Relaxed structures from a DFT study of gaseous InH2(NH3); name: amminedihydridoindium

They can include metastable forms and fragments. An ion may have rearranged or come apart. Learned potentials proposed many of the starting structures.

The neutral form of InH2(NH3) (5 H, 1 In and 1 N atoms, doublet), relaxed in ωB97X-D3(BJ):
7
pbc="F F F"
In -1.512 0.237 -0.061
H -1.74 -1.234 0.867
H -1.268 1.759 0.776
N 0.865 -0.148 -0.371
H 1.309 -0.195 0.54
H 1.044 -1.021 -0.854
H 1.301 0.602 -0.896

The cation of InH2(NH3) (5 H, 1 In and 1 N atoms, charge +1, singlet), relaxed in ωB97X-D3(BJ):
7
pbc="F F F"
In 1.111 0.245 -0.788
H 2.246 0.755 0.33
H 0.54 -0.145 -2.312
N -0.739 -0.16 0.531
H -1.01 -1.143 0.518
H -0.59 0.091 1.507
H -1.558 0.358 0.214

The anion of InH2(NH3) (5 H, 1 In and 1 N atoms, charge -1, singlet), relaxed in ωB97X-D3(BJ):
7
pbc="F F F"
In -0.774 0.729 1.546
H -1.958 -0.305 0.5
H -0.488 1.974 0.155
N 0.938 -0.72 -0.787
H -0.012 -1.053 -0.638
H 1.451 -0.918 0.065
H 0.844 0.293 -0.84
